Relaxed structures: amorphous SiO2/HfO2 with an oxide layer of 75% Bi and 25% Th

Each slab has the added oxide between SiO2 below and HfO2 above. Learned potentials melted, quenched and relaxed it. DFT then relaxed only its middle, for up to 12 steps.

A slab (Bi6Hf24O109Si24Th2), relaxed in r2SCAN:
165
Lattice="10.5 0 0 0 10.5 0 0 0 30" pbc="T T F"
O 2.996 5.014 5.16
O 5.246 6.572 5.501
O 5.366 3.873 5.561
Si 4.455 5.193 5.863
O 0.257 4.085 6.124
O 7.318 8.254 6.095
Si 1.819 4.564 6.228
O 7.016 1.911 6.3
O 10.146 8.079 6.449
Si 5.887 7.631 6.586
O 3.101 0.407 6.681
O 2.465 3.141 6.749
Si 5.922 2.995 6.821
O 4.772 8.794 6.838
O 1.563 6.036 6.891
Si 8.675 8.676 6.933
O 8.685 10.321 6.982
Si 8.118 1.306 7.334
Si 0.922 7.451 7.33
O 2.119 8.527 7.267
Si 3.167 1.871 7.429
O 9.255 2.443 7.445
Si 3.418 9.474 7.414
O 4.248 5.209 7.521
O 4.739 2.2 7.577
Si 10.026 3.853 7.578
O 6.521 4.073 7.912
O 9.201 5.213 7.978
O 6.17 6.789 7.959
Si 5.619 5.339 8.431
O 8.483 7.932 8.359
O 7.323 1.287 8.748
O 0.644 3.569 8.732
O 0.328 7.123 8.823
O 2.486 1.594 8.884
Si 9.276 6.598 8.877
O 3.622 9.763 9.017
Si 3.455 0.625 9.834
O 4.939 1.181 10.047
O 5.41 5.53 10.031
Si 6.55 1.052 10.153
Si 0.79 3.463 10.345
O 8.662 6.162 10.267
O 6.457 7.755 10.681
O 6.996 10.15 10.722
O 2.236 4.103 10.793
O 9.114 8.671 10.926
O 0.753 1.96 10.963
O 10.027 4.142 11.056
O 2.725 0.325 11.243
O 6.938 2.063 11.328
Si 5.504 6.62 11.277
Si 7.561 8.781 11.297
O 4.767 3.577 11.55
Si 8.843 5.138 11.507
O 7.408 4.433 11.682
O 3.964 7.017 11.666
Bi 0.55 8.669 11.715
Si 3.245 3.777 12.032
Si 1.719 1.306 12.086
Si 6.306 3.324 12.1
O 1.452 6.835 12.474
O 2.646 2.451 12.781
O 9.241 5.981 12.774
O 6.113 6.361 12.813
Si 2.97 6.569 12.897
O 7.395 8.688 12.92
O 0.868 0.418 13.098
O 3.233 4.956 13.157
O 10.228 8.611 13.628
O 6.117 3.135 13.67
Si 6.823 7.465 13.827
O 3.244 7.272 14.341
Bi 9.958 6.614 14.635
O 5.641 8.178 14.694
O 7.886 6.924 14.912
Hf 0.141 10.172 14.916
Bi 6.493 0.583 15.229
Si 4.406 7.473 15.493
Th 5.029 3.724 15.585
O 9.204 0.766 15.71
O 4.564 1.471 15.681
O 1.886 10.342 15.79
O 7.171 2.456 16.011
O 9.989 4.288 16.149
O 4.882 6.012 16.056
O 10.336 8.567 16.148
O 2.753 3.557 16.31
O 3.932 8.452 16.671
Hf 9.019 2.685 16.756
Bi 2.78 1.31 16.99
O 6.314 10.053 17.029
O 0.461 2.161 17.326
Hf 1.206 4.292 17.336
O 1.586 6.19 17.354
O 5.693 3.637 17.721
Th 1.688 8.409 17.693
Bi 8.911 9.319 17.786
O 0.301 10.206 18.306
Hf 5.131 9.489 18.498
Bi 5.478 5.745 18.558
O 8.967 3.325 18.713
O 3.123 10.03 18.681
O 9.747 7.545 18.752
O 8.663 0.728 19.007
O 4.27 7.585 19.116
O 4.895 0.988 19.178
O 3.872 4.397 19.185
Hf 0.018 1.663 19.307
O 1.26 3.613 19.292
Hf 5.43 2.865 19.644
O 6.646 9.459 19.825
O 1.515 8.337 20.042
O 6.58 4.588 20.096
O 1.528 1.132 20.398
Hf 3.299 0.526 20.6
Hf 8.368 3.871 20.634
Hf 10.272 7.409 20.593
Hf 7.852 0.229 20.731
O 6.958 2.109 20.712
Hf 2.566 4.298 20.74
O 1.537 5.993 20.815
Hf 3.142 7.432 20.79
O 9.532 2.206 21.139
O 3.975 2.446 21.114
O 9.357 5.612 21.124
O 9.366 9.221 21.164
O 4.031 9.255 21.233
O 4.072 5.698 21.271
O 8.132 0.49 22.842
O 8.133 3.967 22.843
O 2.894 7.478 22.847
O 8.145 7.478 22.838
O 2.881 0.49 22.852
O 2.882 3.968 22.851
O 0.162 0.48 23.048
O 5.41 0.48 23.047
O 0.162 3.973 23.049
O 5.411 3.973 23.047
O 0.172 7.477 23.039
O 5.421 7.477 23.035
Hf 4.293 2.227 23.338
Hf 9.545 2.226 23.332
Hf 4.306 5.726 23.329
Hf 9.558 5.725 23.325
Hf 4.305 9.228 23.331
Hf 9.558 9.227 23.323
Hf 1.635 0.478 24.439
Hf 6.888 0.479 24.43
Hf 1.637 3.973 24.438
Hf 6.889 3.973 24.431
Hf 1.643 7.475 24.432
Hf 6.895 7.476 24.423
O 2.931 2.229 24.82
O 8.182 2.228 24.811
O 2.94 5.726 24.802
O 8.19 5.725 24.794
O 2.939 9.229 24.803
O 8.19 9.23 24.792
O 0.488 2.226 24.861
O 5.74 2.228 24.86
O 0.498 5.729 24.856
O 5.75 5.731 24.852
O 0.498 9.223 24.855
O 5.751 9.224 24.853

A slab (Bi6Hf24O109Si24Th2), relaxed in r2SCAN:
165
Lattice="10.5 0 0 0 10.5 0 0 0 30" pbc="T T F"
O 10.183 8.895 5.34
O 0.717 1.18 5.563
O 9.416 6.224 5.611
O 10.373 3.712 5.689
O 7.665 4.291 5.96
Si 0.645 10.102 6.035
O 4.187 0.811 6.058
O 5.076 3.48 6.103
Si 9.2 7.764 6.106
O 2.51 2.918 6.239
O 7.568 8.087 6.159
O 2.205 9.547 6.191
Si 9.216 4.729 6.264
Si 0.905 2.618 6.365
O 4.89 8.663 6.513
Si 3.995 2.358 6.632
Si 6.223 4.49 6.708
O 5.842 6.102 6.67
Si 3.746 9.859 6.731
Si 6.169 7.696 6.968
O 10.27 10.38 7.368
O 9.73 7.758 7.64
O 9.373 4.705 7.895
O 0.59 2.769 7.985
O 6.368 3.982 8.236
O 4.166 2.169 8.252
Si 9.988 9.17 8.382
O 3.679 10.112 8.351
O 6.127 0.39 8.533
O 6.428 7.874 8.592
Si 10.389 3.931 8.907
Si 4.596 0.791 9.014
O 0.977 9.071 9.002
O 8.571 9.499 9.059
O 3.525 7.692 9.294
Si 7.462 0.139 9.489
O 1.05 4.891 9.503
O 8.061 1.631 9.656
Si 6.052 4.445 9.742
Si 5.138 7.499 9.662
O 5.525 5.954 9.941
Si 2.12 8.352 9.966
O 9.773 3.304 10.285
O 4.917 3.46 10.313
O 4.574 0.621 10.598
O 7.39 4.142 10.596
Si 8.297 2.799 10.743
O 1.408 7.11 10.743
Si 1.554 5.512 10.935
O 5.247 8.409 11.007
O 6.99 10.236 10.986
O 2.449 9.481 11.086
O 3.136 5.159 11.174
Si 5.451 9.988 11.407
Si 3.871 3.758 11.489
O 2.816 2.584 11.718
O 0.751 4.915 12.208
O 8.103 2.314 12.273
O 0.268 9.522 12.519
Si 1.886 9.617 12.625
O 4.862 3.693 12.845
Bi 1.053 2.862 12.899
O 5.069 10.226 12.927
O 6.433 5.944 13.075
O 8.565 8.141 13.119
O 2.274 0.535 13.339
Bi 8.515 6.112 13.414
O 2.577 8.434 13.462
Si 9.577 9.315 13.624
O 8.697 0.177 13.668
Si 8.112 1.67 13.806
Si 5.316 4.993 13.767
O 3.975 5.864 13.954
Bi 4.506 8.017 14.064
Th 4.104 1.48 14.17
O 2.451 3.283 14.417
O 6.66 1.614 14.597
O 9.176 2.626 14.591
O 10.283 9.039 15.036
O 5.822 4.422 15.199
O 8.16 6.374 15.449
O 4.87 10.084 15.567
O 2.231 6.966 15.666
Bi 2.822 5.022 16.022
O 5.241 7.026 16.314
Hf 6.75 5.623 16.522
Bi 0.46 7.705 16.514
Hf 6.329 0.744 16.633
O 1.468 1.633 16.621
O 4.204 1.873 16.558
Th 9.867 2.529 16.745
O 8.305 0.748 16.814
O 0.846 4.557 16.886
O 7.925 4.095 17.282
Bi 4.422 8.665 17.416
O 1.73 9.129 17.409
Si 2.821 1.885 17.453
O 6.53 9.473 17.643
O 2.698 3.232 18.388
O 6.517 1.337 18.585
O 2.639 6.124 18.62
O 6.743 6.059 18.605
O 2.855 0.784 18.707
O 10 0.962 18.75
O 9.809 8.956 18.813
O 9.973 3.53 18.874
O 9.946 6.091 18.893
Hf 8.126 10.191 18.893
Hf 1.227 4.717 19.019
Hf 1.068 10.044 19.036
Hf 8.335 4.788 19.161
O 4.637 8.191 19.639
O 7.801 8.515 20.111
O 4.695 3.261 20.224
Hf 2.968 7.089 20.324
Hf 6.288 7.151 20.299
Hf 9.853 7.483 20.31
O 1.337 8.456 20.257
Hf 3.075 2.131 20.371
Hf 6.224 2.082 20.406
Hf 9.979 2.143 20.418
O 7.992 3.264 20.404
O 1.288 3.252 20.533
O 8.205 0.689 20.712
O 1.104 0.717 20.814
O 1.168 5.95 20.807
O 8.179 6.061 20.83
O 4.649 0.785 20.881
O 4.645 6.019 20.899
O 2.903 1.901 22.473
O 6.403 1.898 22.474
O 9.909 1.903 22.475
O 6.406 7.147 22.47
O 2.902 7.15 22.472
O 9.914 7.153 22.473
O 2.9 4.623 22.67
O 6.402 4.621 22.666
O 9.903 4.624 22.666
O 2.904 9.874 22.673
O 6.403 9.871 22.667
O 9.905 9.873 22.672
Hf 1.155 0.489 22.959
Hf 4.653 0.487 22.958
Hf 8.153 0.485 22.959
Hf 1.152 5.74 22.956
Hf 4.651 5.735 22.952
Hf 8.152 5.736 22.954
Hf 6.4 3.149 24.058
Hf 2.899 3.15 24.059
Hf 9.903 3.152 24.059
Hf 2.904 8.399 24.058
Hf 6.403 8.397 24.056
Hf 9.906 8.401 24.061
O 1.153 1.859 24.432
O 4.651 1.854 24.431
O 8.149 1.854 24.43
O 1.153 7.107 24.432
O 4.654 7.102 24.425
O 8.154 7.104 24.425
O 1.149 4.301 24.485
O 4.652 4.295 24.48
O 8.151 4.296 24.481
O 1.155 9.549 24.489
O 4.655 9.544 24.483
O 8.152 9.546 24.484

A slab (Bi6Hf24O109Si24Th2), relaxed in r2SCAN:
165
Lattice="10.5 0 0 0 10.5 0 0 0 30" pbc="T T F"
O 1.71 0.561 5.33
O 2.025 3.406 5.457
O 2.77 6.049 5.72
O 9.518 6.581 5.71
O 8.828 3.955 5.769
O 4.935 7.755 5.833
O 2.35 8.626 5.838
O 10.242 9.147 5.804
Si 1.447 2 6.051
O 10.325 1.927 6.174
Si 1.227 9.735 6.173
O 7.623 1.511 6.278
Si 3.375 7.465 6.288
Si 2.111 4.739 6.434
O 7.717 8.217 6.384
Si 8.882 2.516 6.545
Si 9.323 7.994 6.492
Si 9.522 5.212 6.552
Si 6.15 8.318 6.804
O 0.576 4.932 6.932
O 5.924 9.937 6.897
Si 6.875 0.625 7.445
O 2.175 1.933 7.508
O 3.033 4.495 7.729
O 1.116 10.161 7.763
O 8.635 5.38 7.92
O 3.365 7.484 7.913
O 9.944 7.774 7.998
O 8.842 2.826 8.143
O 5.944 7.46 8.184
O 8.086 10.448 8.29
O 5.98 1.523 8.437
Si 1.67 0.915 8.66
Si 8.258 4.146 8.895
Si 4.543 7.228 9.003
O 6.67 3.954 9.118
O 0.131 1.274 9.251
Si 3.382 4.457 9.28
Si 9.211 0.447 9.458
Si 5.756 2.688 9.534
O 4.218 3.124 9.571
O 4.293 5.749 9.616
Si 10.009 8.002 9.57
O 2.609 0.681 9.955
O 9.654 9.503 9.973
O 2.022 4.359 10.146
O 8.88 7.055 10.221
O 4.645 8.154 10.3
O 8.901 4.236 10.353
O 0.898 7.803 10.44
O 8.423 1.117 10.713
O 6.262 10.113 10.737
O 6.095 2.193 11.026
Si 6.976 0.902 11.437
Si 5.693 8.753 11.387
Si 2.202 0.78 11.554
Si 1.639 3.929 11.656
O 1.479 2.257 11.799
Si 8.486 7.273 11.776
O 6.984 7.852 11.824
Si 0.782 8.495 11.938
O 1.14 10.091 11.897
Si 9.127 4.406 11.954
O 0.244 4.59 12.087
O 9.701 8.218 12.429
O 8.509 5.831 12.486
O 3.381 0.81 12.665
O 2.749 4.335 12.741
O 4.781 8.924 12.694
O 8.542 3.237 12.84
O 6.941 0.621 13.033
O 1.726 7.795 13.051
Bi 3.568 6.836 13.718
Bi 5.088 0.101 14.106
Bi 9.223 1.737 14.255
Th 2.647 2.574 14.295
O 4.978 2.364 14.368
O 0.43 3.037 14.907
Bi 0.194 6.845 14.908
O 4.517 8.054 15.204
O 2.149 6.097 15.265
O 6.947 6.776 15.538
O 2.544 0.857 15.822
O 8.257 2.745 15.865
Bi 6.083 3.403 15.947
O 0.547 8.558 16.099
O 3.113 3.446 16.225
O 9.596 5.337 16.215
Si 5.484 7.128 16.16
O 10.093 0.985 16.253
O 4.666 5.716 16.298
Hf 10.185 3.111 16.864
Hf 1.04 10.328 16.93
Hf 2.782 5.269 17.143
O 5.271 1.94 17.171
Bi 8.362 6.771 17.183
O 5.85 7.971 17.514
Hf 3.354 1.911 17.646
O 0.933 4.548 17.825
O 1.161 1.873 17.983
O 7.221 5.347 18.179
O 2.924 10.312 18.159
O 3.016 6.811 18.283
O 6.997 0.191 18.623
O 3.489 3.999 18.671
O 0.041 10.119 18.748
O 9.52 3.074 18.94
O 10.356 6.677 19.121
Hf 6.335 8.943 19.14
O 3.606 1.724 19.705
Hf 0.104 4.785 19.708
Hf 0.124 1.481 19.8
O 7.914 8.04 19.765
O 6.431 3.206 19.909
O 4.598 8.492 20.045
Hf 6.896 5.056 20.056
Hf 3.309 10.17 20.073
Hf 6.961 1.358 20.183
Hf 3.318 6.948 20.17
Th 10.174 8.488 20.249
O 1.271 3.114 20.42
O 2.005 8.447 20.384
Hf 3.205 3.476 20.523
O 8.828 0.643 20.716
O 1.901 5.471 20.737
O 4.976 5.551 20.719
O 5.372 0.259 20.762
O 1.554 0.415 20.822
O 8.768 5.201 20.753
O 3.437 1.776 22.407
O 6.937 1.783 22.413
O 10.431 1.78 22.402
O 3.446 7.024 22.403
O 6.952 7.031 22.407
O 10.436 7.026 22.398
O 3.442 4.497 22.603
O 6.941 4.504 22.61
O 10.441 4.498 22.599
O 3.444 9.749 22.595
O 6.942 9.753 22.602
O 10.439 9.752 22.592
Hf 1.69 0.364 22.881
Hf 5.192 0.368 22.893
Hf 8.69 0.372 22.887
Hf 1.691 5.611 22.885
Hf 5.192 5.615 22.892
Hf 8.694 5.619 22.889
Hf 3.438 3.026 23.995
Hf 6.939 3.033 23.999
Hf 10.438 3.027 23.991
Hf 3.444 8.278 23.985
Hf 6.947 8.281 23.991
Hf 10.442 8.28 23.981
O 1.683 1.73 24.356
O 5.185 1.734 24.369
O 8.69 1.738 24.365
O 1.689 4.174 24.419
O 5.186 4.177 24.423
O 8.691 4.181 24.42
O 1.692 6.983 24.351
O 5.197 6.984 24.362
O 8.702 6.987 24.364
O 1.693 9.425 24.406
O 5.192 9.425 24.415
O 8.695 9.431 24.413

A slab (Bi6Hf24O109Si24Th2), relaxed in r2SCAN:
165
Lattice="10.5 0 0 0 10.5 0 0 0 30" pbc="T T F"
O 8.546 9.016 5.295
O 9.991 1.163 5.492
O 8.214 6.169 5.525
O 1.482 3.083 5.92
O 9.409 3.753 5.938
Si 9.007 10.452 6.047
O 6.736 4.058 6.121
Si 7.879 7.685 6.059
O 2.165 5.665 6.204
O 6.249 7.796 6.214
O 7.59 0.715 6.263
Si 10.462 2.546 6.281
Si 8.198 4.75 6.368
O 4.088 3.887 6.541
O 3.49 7.952 6.508
Si 2.477 4.132 6.689
O 5.176 10.099 6.73
Si 4.969 8.501 6.952
Si 2.273 7.023 7.102
Si 5.566 3.624 7.169
O 0.841 7.789 7.151
Si 6.334 0.602 7.282
O 9.816 9.944 7.372
O 5.664 2.043 7.482
O 8.616 7.689 7.496
O 10.492 2.224 7.864
Si 10.016 8.405 7.873
O 8.33 4.993 7.985
O 2.137 4.033 8.273
O 4.992 8.235 8.541
O 6.987 0.029 8.647
O 5.89 4.426 8.568
O 2.608 6.528 8.627
Si 7.31 4.896 9.249
Si 0.027 1.922 9.417
Si 2.436 5.128 9.443
O 10.257 8.395 9.476
O 1.414 1.147 9.686
O 9.199 1.074 9.747
O 2.878 9.439 9.655
Si 7.825 0.303 9.989
Si 4.211 8.52 9.956
O 7.832 3.626 10.142
O 4.105 1.172 10.207
O 3.645 4.39 10.25
O 7.347 6.166 10.248
Si 2.651 0.395 10.32
O 10.432 3.255 10.332
O 1.52 5.729 10.659
O 8.167 9.409 10.678
O 3.719 7.3 10.909
O 5.197 9.427 10.906
O 6.772 1.086 10.956
Si 9.645 8.769 10.957
Si 5.283 0.529 11.166
Si 9.065 3.514 11.209
Si 8.136 6.248 11.691
Si 2.421 6.635 11.714
Si 3.853 4.189 11.838
O 9.222 7.422 11.757
O 0.02 9.671 11.918
O 2.487 0.318 11.97
O 9.064 4.947 11.96
O 9.03 2.402 12.344
O 5.374 4.269 12.316
O 3.081 2.875 12.408
O 3.128 5.449 12.624
O 1.612 7.621 12.616
O 4.904 0.942 12.702
Si 3.349 1.375 12.931
O 7.11 6.472 12.922
Bi 5.462 5.642 13.941
Th 1.28 9.466 13.873
Bi 8.024 1.651 14.004
O 9.721 0.441 14.443
O 2.753 1.07 14.358
Bi 0.665 4.3 14.7
O 6.394 3.897 14.805
Bi 8.254 7.945 14.799
O 3.02 8.542 14.913
O 8.939 2.928 15.455
O 1.998 5.661 15.512
O 9.707 5.624 15.562
O 10.085 8.581 15.75
O 7.481 9.691 15.773
O 7.184 6.452 15.925
O 6.218 1.677 16.113
Si 5.657 3.172 16.135
O 1.298 -0.001 16.169
O 4.041 3.163 16.198
O 1.521 3.107 16.3
Hf 8.136 4.583 16.294
Bi 9.752 0.138 16.541
Hf 2.695 1.361 16.505
Hf 3.736 8.299 16.703
O 4.175 10.434 16.781
O 4.232 6.254 16.939
Hf 2.817 4.733 17.068
Hf 6.224 10.406 17.137
O 6.254 4.164 17.238
O 5.62 8.495 17.553
Bi 0.019 7.07 17.658
O 2.408 8.119 18.116
O 8.417 4.957 18.211
O 1.105 5.223 18.17
O 2.326 1.284 18.441
Th 6.298 6.45 18.37
O 8.445 7.669 18.519
O 7.36 0.584 18.569
O 3.202 4.172 19.05
O 10.231 0.372 19.672
O 0.452 7.891 19.739
O 9.876 3.139 19.797
O 6.011 4.608 19.816
O 4.38 6.796 19.82
Hf 0.911 4.385 20.012
Hf 1.543 0.907 20.139
Hf 2.495 7.809 20.094
Hf 8.269 4.357 20.227
Hf 8.405 0.829 20.253
Hf 9.036 7.686 20.442
Hf 4.218 4.908 20.506
O 9.929 5.671 20.469
O 7.53 6.316 20.781
O 7.899 9.489 20.845
O 2.3 9.662 20.814
O 7.512 2.556 20.884
O 1.895 2.723 20.896
O 2.193 5.932 20.882
O 3.513 0.854 22.497
O 8.765 0.856 22.505
O 3.512 4.358 22.498
O 8.762 4.359 22.505
O 3.514 7.857 22.497
O 8.765 7.855 22.504
O 0.985 0.861 22.696
O 6.237 0.863 22.696
O 0.984 4.361 22.694
O 6.237 4.362 22.697
O 0.986 7.86 22.695
O 6.238 7.862 22.698
Hf 2.099 2.612 22.981
Hf 7.351 2.612 22.988
Hf 2.1 6.111 22.982
Hf 7.352 6.112 22.99
Hf 2.102 9.611 22.982
Hf 7.353 9.612 22.989
Hf 4.764 0.86 24.082
Hf 10.017 0.861 24.089
Hf 4.765 4.361 24.082
Hf 10.017 4.36 24.088
Hf 4.765 7.861 24.083
Hf 10.017 7.86 24.087
O 0.663 2.612 24.509
O 3.47 2.609 24.452
O 5.911 2.611 24.51
O 8.721 2.612 24.461
O 0.665 6.11 24.508
O 3.472 6.112 24.453
O 5.911 6.111 24.51
O 8.722 6.112 24.464
O 0.663 9.612 24.508
O 3.471 9.609 24.455
O 5.911 9.613 24.509
O 8.723 9.608 24.462

A slab (Bi6Hf24O109Si24Th2), relaxed in r2SCAN:
165
Lattice="10.5 0 0 0 10.5 0 0 0 30" pbc="T T F"
O 1.194 2.421 5.328
O 9.444 0.815 5.688
O 1.853 4.984 5.711
O 3.773 2.955 5.753
O 1.628 7.661 5.806
Si 2.246 3.444 6.046
O 3.962 6.274 6.032
O 5.391 8.342 5.962
O 7.312 9.922 5.987
O 5.031 0.62 6.102
Si 0.433 1.247 6.15
O 1.341 10.381 6.107
O 9.752 8.802 6.277
Si 2.404 6.354 6.401
O 6.418 5.698 6.533
Si 0.856 8.887 6.544
Si 8.786 10.09 6.54
Si 5.823 9.786 6.576
Si 4.861 2.137 6.66
O 6.269 3.005 6.672
Si 5.295 6.881 6.676
Si 6.443 4.4 7.525
O 2.088 3.343 7.645
O 0.125 1.775 7.653
O 2.34 6.485 8.03
O 1.108 8.76 8.142
O 4.353 1.982 8.212
O 5.719 9.681 8.204
O 8.699 10.322 8.155
O 5.27 7.155 8.278
O 5.158 4.375 8.521
Si 0.986 2.712 8.633
O 7.704 4.504 8.556
Si 1.553 7.498 9.043
Si 5.941 8.342 9.133
Si 4.601 3.095 9.345
O 0.121 3.906 9.281
O 0.254 6.592 9.394
O 7.534 8.382 9.522
Si 8.472 9.748 9.641
O 1.417 1.879 9.945
O 3.326 3.759 10.028
Si 7.933 4.46 10.16
Si 0.173 5.212 10.199
O 7.472 0.323 10.327
O 5.563 2.343 10.403
O 1.88 8.297 10.431
O 9.879 9.549 10.442
O 8.057 2.9 10.547
O 5.095 7.977 10.544
O 9.216 5.165 10.842
Si 6.98 1.734 10.921
O 6.828 5.286 11.029
O 1.373 5.129 11.265
Si 0.805 9.26 11.291
Si 2.787 4.347 11.418
Si 1.269 1.79 11.587
O 1.556 0.158 11.734
O 3.817 5.588 11.8
Si 4.544 7.114 11.846
O 2.409 2.926 12.2
O 10.399 2.135 12.335
O 7.013 1.606 12.503
Si 7.214 5.976 12.483
O 0.377 8.45 12.612
O 8.478 6.908 12.748
O 5.852 6.822 12.801
O 3.605 8.047 12.757
Bi 8.444 2.73 13.511
O 5.189 0.018 13.617
O 7.238 4.759 13.609
Bi 9.145 8.637 13.773
Hf 3.797 9.272 14.298
O 1.971 9.477 14.917
Si 5.83 0.564 15.006
Bi 1.964 6.467 14.991
O 6.8 1.862 15.089
O 0.381 5.134 15.07
Bi 5.754 5.437 15.212
Bi 0.942 2.904 15.459
O 3.375 4.78 15.45
O 10.192 7.869 15.505
O 9.645 0.384 15.571
O 4.824 8.079 15.552
O 6.807 9.846 15.616
O 7.244 7.191 15.714
O 9.325 3.197 15.84
O 4.432 0.481 15.899
Si 6.281 8.423 16.265
Hf 0.643 9.814 16.38
O 6.968 4.471 16.622
Th 9.144 5.801 16.552
O 1.461 1.152 16.763
Bi 8.342 1.545 16.853
O 2.178 6.54 17.087
O 1.341 3.743 17.372
Hf 3.233 4.55 17.507
Hf 3.302 0.634 17.639
O 2.31 9.354 17.686
O 4.12 2.768 17.769
O 6.272 8.55 17.848
O 10.356 9.104 18.188
O 4.828 5.665 18.257
O 7.898 6.078 18.362
O 10.369 6.201 18.397
O 9.729 2.461 18.512
Hf 1.395 7.665 18.616
Hf 6.55 4.612 18.702
O 4.806 0.127 18.788
O 6.585 2.603 18.806
Hf 1.095 3.008 19.307
O 7.984 10.471 19.384
O 2.675 1.664 19.49
O 2.637 4.584 19.468
Hf 6.244 9.351 19.669
Hf 4.689 2.172 19.841
O 2.777 7.458 19.91
Hf 9.113 6.207 20.072
Hf 9.588 9.443 20.065
O 7.943 4.468 20.234
Hf 4.077 6.096 20.193
O 8.121 7.99 20.192
Th 8.363 2.185 20.29
O 5.247 4.176 20.45
O 5.452 7.623 20.538
O 0.199 7.703 20.503
O 10.412 0.761 20.583
O 0.128 4.112 20.595
O 5.947 0.831 20.718
O 4.224 2.463 22.244
O 9.474 2.464 22.243
O 4.223 5.966 22.243
O 9.473 5.966 22.241
O 4.223 9.464 22.242
O 9.473 9.466 22.241
O 1.502 2.457 22.439
O 6.751 2.459 22.44
O 1.501 5.956 22.438
O 6.752 5.957 22.441
O 1.501 9.457 22.438
O 6.751 9.457 22.438
Hf 0.388 0.707 22.727
Hf 5.638 0.707 22.726
Hf 0.389 4.207 22.727
Hf 5.639 4.209 22.728
Hf 0.389 7.707 22.725
Hf 5.639 7.707 22.727
Hf 2.974 2.456 23.829
Hf 8.225 2.458 23.828
Hf 2.974 5.957 23.828
Hf 8.225 5.957 23.827
Hf 2.975 9.456 23.827
Hf 8.225 9.457 23.827
O 4.27 0.709 24.199
O 9.52 0.712 24.2
O 4.269 4.211 24.2
O 9.52 4.213 24.197
O 4.27 7.712 24.2
O 9.52 7.712 24.198
O 1.829 0.706 24.253
O 7.079 0.707 24.251
O 1.828 4.206 24.253
O 7.079 4.207 24.255
O 1.829 7.706 24.251
O 7.08 7.707 24.252
